Relaxed structures from a DFT study of cyclo[CH2CH2CHCHCH] adsorbed on Ir(211)

They can include metastable forms and reference structures, such as a clean host or a free molecule. Learned potentials proposed many of the starting structures, and made any amorphous part.

A slab (C5H7Ir72), relaxed in rev-vdW-DF2 with the first 36 atoms held:
84
Lattice="10.5678 0 0 -2.1136 10.3543 0 0 0 25" pbc="T T F"
Ir 9.511 0.863 6
Ir 7.397 2.589 6
Ir 5.284 4.314 6
Ir 3.17 6.04 6
Ir 1.057 7.766 6
Ir -1.057 9.492 6
Ir 3.523 0 6.788
Ir 1.409 1.726 6.788
Ir -0.705 3.451 6.788
Ir 7.75 5.177 6.788
Ir 5.636 6.903 6.788
Ir 3.523 8.629 6.788
Ir 5.988 0.863 7.575
Ir 3.875 2.589 7.575
Ir 1.761 4.314 7.575
Ir -0.352 6.04 7.575
Ir 8.102 7.766 7.575
Ir 5.988 9.492 7.575
Ir 0 0 8.363
Ir 8.454 1.726 8.363
Ir 6.341 3.451 8.363
Ir 4.227 5.177 8.363
Ir 2.114 6.903 8.363
Ir 0 8.629 8.363
Ir 2.466 0.863 9.151
Ir 0.352 2.589 9.151
Ir 8.806 4.314 9.151
Ir 6.693 6.04 9.151
Ir 4.579 7.766 9.151
Ir 2.466 9.492 9.151
Ir 7.045 0 9.938
Ir 4.932 1.726 9.938
Ir 2.818 3.451 9.938
Ir 0.705 5.177 9.938
Ir -1.409 6.903 9.938
Ir 7.045 8.629 9.938
Ir 9.493 0.846 10.715
Ir 7.383 2.569 10.717
Ir 5.271 4.297 10.72
Ir 3.155 6.022 10.719
Ir 1.044 7.741 10.722
Ir -1.072 9.47 10.719
Ir 1.385 1.697 11.456
Ir 9.845 3.432 11.456
Ir 7.734 5.151 11.457
Ir 5.619 6.881 11.455
Ir 3.506 8.602 11.456
Ir 1.391 10.328 11.456
Ir 5.995 0.865 12.255
Ir 3.882 2.598 12.252
Ir 1.762 4.328 12.262
Ir -0.371 6.06 12.289
Ir 8.112 7.771 12.271
Ir 6.004 9.502 12.261
Ir 8.456 1.721 13.146
Ir 4.232 5.179 13.147
Ir 0.006 8.637 13.126
Ir 8.451 10.35 13.134
Ir 6.342 3.451 13.154
Ir 2.117 6.907 13.151
Ir 2.46 0.854 13.775
Ir 0.344 2.566 13.776
Ir 8.796 4.278 13.774
Ir 6.684 6.016 13.77
Ir 4.574 7.756 13.78
Ir 2.451 9.479 13.776
Ir 4.874 1.65 14.501
Ir 2.759 3.376 14.501
Ir 0.664 5.077 14.496
Ir 6.972 8.538 14.548
Ir 4.856 10.293 14.499
Ir 9.146 6.854 14.579
H -0.651 8.827 16.306
C -1.523 8.173 16.38
C 7.673 8.709 16.527
H 7.219 5.636 16.702
C 9.086 6.789 16.748
H 7.598 9.768 16.81
H -0.564 6.334 17.127
H 5.874 7.588 17.196
C 7.736 6.378 17.333
C 6.94 7.703 17.435
H 7.873 5.909 18.32
H 6.999 8.091 18.469

A slab (C5H7Ir72), relaxed in rev-vdW-DF2 with the first 36 atoms held:
84
Lattice="10.5678 0 0 -2.1136 10.3543 0 0 0 25" pbc="T T F"
Ir 9.511 0.863 6
Ir 7.397 2.589 6
Ir 5.284 4.314 6
Ir 3.17 6.04 6
Ir 1.057 7.766 6
Ir -1.057 9.492 6
Ir 3.523 0 6.788
Ir 1.409 1.726 6.788
Ir -0.705 3.451 6.788
Ir 7.75 5.177 6.788
Ir 5.636 6.903 6.788
Ir 3.523 8.629 6.788
Ir 5.988 0.863 7.575
Ir 3.875 2.589 7.575
Ir 1.761 4.314 7.575
Ir -0.352 6.04 7.575
Ir 8.102 7.766 7.575
Ir 5.988 9.492 7.575
Ir 0 0 8.363
Ir 8.454 1.726 8.363
Ir 6.341 3.451 8.363
Ir 4.227 5.177 8.363
Ir 2.114 6.903 8.363
Ir 0 8.629 8.363
Ir 2.466 0.863 9.151
Ir 0.352 2.589 9.151
Ir 8.806 4.314 9.151
Ir 6.693 6.04 9.151
Ir 4.579 7.766 9.151
Ir 2.466 9.492 9.151
Ir 7.045 0 9.938
Ir 4.932 1.726 9.938
Ir 2.818 3.451 9.938
Ir 0.705 5.177 9.938
Ir -1.409 6.903 9.938
Ir 7.045 8.629 9.938
Ir 9.496 0.845 10.721
Ir 7.381 2.571 10.716
Ir 5.271 4.29 10.717
Ir 3.154 6.019 10.717
Ir 1.036 7.747 10.717
Ir -1.071 9.472 10.716
Ir 1.39 1.702 11.455
Ir 9.844 3.428 11.456
Ir 7.734 5.155 11.453
Ir 5.616 6.874 11.456
Ir 3.499 8.603 11.455
Ir 1.39 10.333 11.453
Ir 5.991 0.872 12.255
Ir 3.862 2.616 12.291
Ir 1.77 4.326 12.277
Ir -0.322 6.031 12.291
Ir 8.111 7.77 12.255
Ir 5.995 9.498 12.251
Ir 8.45 1.726 13.15
Ir 6.345 3.456 13.148
Ir 4.23 5.18 13.126
Ir 2.115 6.908 13.123
Ir 0.003 8.633 13.148
Ir -2.113 10.349 13.149
Ir 2.457 0.834 13.776
Ir 0.329 2.56 13.757
Ir 8.783 4.3 13.778
Ir 6.68 6.028 13.775
Ir 4.577 7.763 13.772
Ir 2.457 9.475 13.774
Ir 4.891 1.634 14.498
Ir 9.079 6.846 14.498
Ir 6.988 8.555 14.5
Ir 4.871 10.283 14.5
Ir 2.773 3.355 14.561
Ir 0.629 5.123 14.566
H 2.644 7.136 16.06
H 4.457 5.581 16.155
C 1.573 4.13 16.55
C 3.025 3.962 16.573
C 1.213 5.541 16.564
H 0.884 3.336 16.84
C 2.485 6.354 16.818
C 3.65 5.329 16.859
H 3.425 3.101 17.12
H 0.308 5.834 17.106
H 2.386 6.874 17.785
H 4.106 5.3 17.863

A slab (C5H7Ir72), relaxed in rev-vdW-DF2 with the first 36 atoms held:
84
Lattice="10.5678 0 0 -2.1136 10.3543 0 0 0 25" pbc="T T F"
Ir 9.511 0.863 6
Ir 7.397 2.589 6
Ir 5.284 4.314 6
Ir 3.17 6.04 6
Ir 1.057 7.766 6
Ir -1.057 9.492 6
Ir 3.523 0 6.788
Ir 1.409 1.726 6.788
Ir -0.705 3.451 6.788
Ir 7.75 5.177 6.788
Ir 5.636 6.903 6.788
Ir 3.523 8.629 6.788
Ir 5.988 0.863 7.575
Ir 3.875 2.589 7.575
Ir 1.761 4.314 7.575
Ir -0.352 6.04 7.575
Ir 8.102 7.766 7.575
Ir 5.988 9.492 7.575
Ir 0 0 8.363
Ir 8.454 1.726 8.363
Ir 6.341 3.451 8.363
Ir 4.227 5.177 8.363
Ir 2.114 6.903 8.363
Ir 0 8.629 8.363
Ir 2.466 0.863 9.151
Ir 0.352 2.589 9.151
Ir 8.806 4.314 9.151
Ir 6.693 6.04 9.151
Ir 4.579 7.766 9.151
Ir 2.466 9.492 9.151
Ir 7.045 0 9.938
Ir 4.932 1.726 9.938
Ir 2.818 3.451 9.938
Ir 0.705 5.177 9.938
Ir -1.409 6.903 9.938
Ir 7.045 8.629 9.938
Ir 9.497 0.844 10.717
Ir 7.384 2.571 10.72
Ir 5.268 4.296 10.719
Ir 3.157 6.015 10.721
Ir 1.041 7.744 10.719
Ir -1.075 9.475 10.715
Ir 1.39 1.706 11.456
Ir 9.848 3.425 11.457
Ir 7.733 5.155 11.455
Ir 5.619 6.877 11.456
Ir 3.504 8.602 11.456
Ir 1.385 10.326 11.456
Ir 5.995 0.872 12.252
Ir 3.876 2.602 12.262
Ir 1.742 4.334 12.289
Ir -0.342 6.045 12.271
Ir 8.118 7.776 12.262
Ir 5.995 9.494 12.255
Ir 6.346 3.454 13.147
Ir 2.119 6.911 13.126
Ir -0.003 8.625 13.134
Ir -2.112 10.35 13.146
Ir 8.456 1.726 13.154
Ir 4.231 5.181 13.151
Ir 2.457 0.841 13.776
Ir 0.342 2.553 13.774
Ir 8.798 4.29 13.77
Ir 6.688 6.031 13.78
Ir 4.564 7.754 13.776
Ir 2.46 9.482 13.775
Ir 4.873 1.65 14.501
Ir 2.778 3.351 14.497
Ir 9.085 6.813 14.548
Ir 6.969 8.567 14.499
Ir 4.874 10.279 14.501
Ir 0.692 5.129 14.579
H 1.463 7.109 16.299
C 0.592 6.455 16.376
C -0.78 6.989 16.525
H 9.34 3.915 16.709
C 0.637 5.072 16.748
H -0.856 8.048 16.806
H 1.556 4.62 17.128
H 7.992 5.866 17.2
C -0.711 4.66 17.337
C 9.058 5.984 17.437
H -0.572 4.195 18.326
H 9.118 6.374 18.47

A slab (C5H7Ir72), relaxed in rev-vdW-DF2 with the first 36 atoms held:
84
Lattice="10.5678 0 0 -2.1136 10.3543 0 0 0 25" pbc="T T F"
Ir 9.511 0.863 6
Ir 7.397 2.589 6
Ir 5.284 4.314 6
Ir 3.17 6.04 6
Ir 1.057 7.766 6
Ir -1.057 9.492 6
Ir 3.523 0 6.788
Ir 1.409 1.726 6.788
Ir -0.705 3.451 6.788
Ir 7.75 5.177 6.788
Ir 5.636 6.903 6.788
Ir 3.523 8.629 6.788
Ir 5.988 0.863 7.575
Ir 3.875 2.589 7.575
Ir 1.761 4.314 7.575
Ir -0.352 6.04 7.575
Ir 8.102 7.766 7.575
Ir 5.988 9.492 7.575
Ir 0 0 8.363
Ir 8.454 1.726 8.363
Ir 6.341 3.451 8.363
Ir 4.227 5.177 8.363
Ir 2.114 6.903 8.363
Ir 0 8.629 8.363
Ir 2.466 0.863 9.151
Ir 0.352 2.589 9.151
Ir 8.806 4.314 9.151
Ir 6.693 6.04 9.151
Ir 4.579 7.766 9.151
Ir 2.466 9.492 9.151
Ir 7.045 0 9.938
Ir 4.932 1.726 9.938
Ir 2.818 3.451 9.938
Ir 0.705 5.177 9.938
Ir -1.409 6.903 9.938
Ir 7.045 8.629 9.938
Ir 9.495 0.845 10.714
Ir 7.383 2.57 10.72
Ir 5.267 4.296 10.717
Ir 3.157 6.018 10.717
Ir 1.042 7.743 10.719
Ir -1.078 9.472 10.716
Ir 1.388 1.705 11.453
Ir 9.847 3.434 11.461
Ir 7.733 5.152 11.459
Ir 5.622 6.88 11.455
Ir 3.508 8.604 11.453
Ir 1.385 10.328 11.46
Ir 5.995 0.871 12.252
Ir 3.874 2.601 12.255
Ir 1.744 4.336 12.285
Ir -0.343 6.044 12.287
Ir 8.123 7.754 12.275
Ir 5.999 9.495 12.254
Ir 0.001 0 13.149
Ir 8.456 1.726 13.146
Ir 6.336 3.455 13.148
Ir 4.227 5.18 13.14
Ir 2.122 6.91 13.127
Ir 0.008 8.638 13.095
Ir 2.46 0.849 13.78
Ir 0.349 2.55 13.773
Ir 8.777 4.292 13.763
Ir 6.68 6.034 13.773
Ir 4.565 7.753 13.777
Ir 2.469 9.488 13.778
Ir 4.873 1.655 14.5
Ir 2.779 3.359 14.496
Ir 6.962 8.578 14.496
Ir 4.876 10.279 14.499
Ir 0.693 5.1 14.579
Ir 9.094 6.88 14.619
H -0.549 8.129 15.581
H 1.651 7.857 16.224
C -0.146 5.116 16.597
C 1.151 5.734 16.583
C -1.191 6.169 16.596
C -0.497 7.496 16.648
C 1.003 7.222 16.849
H -0.354 4.102 16.942
H 2.041 5.222 16.954
H 8.437 6.007 17.129
H -0.965 8.251 17.291
H 1.258 7.428 17.905
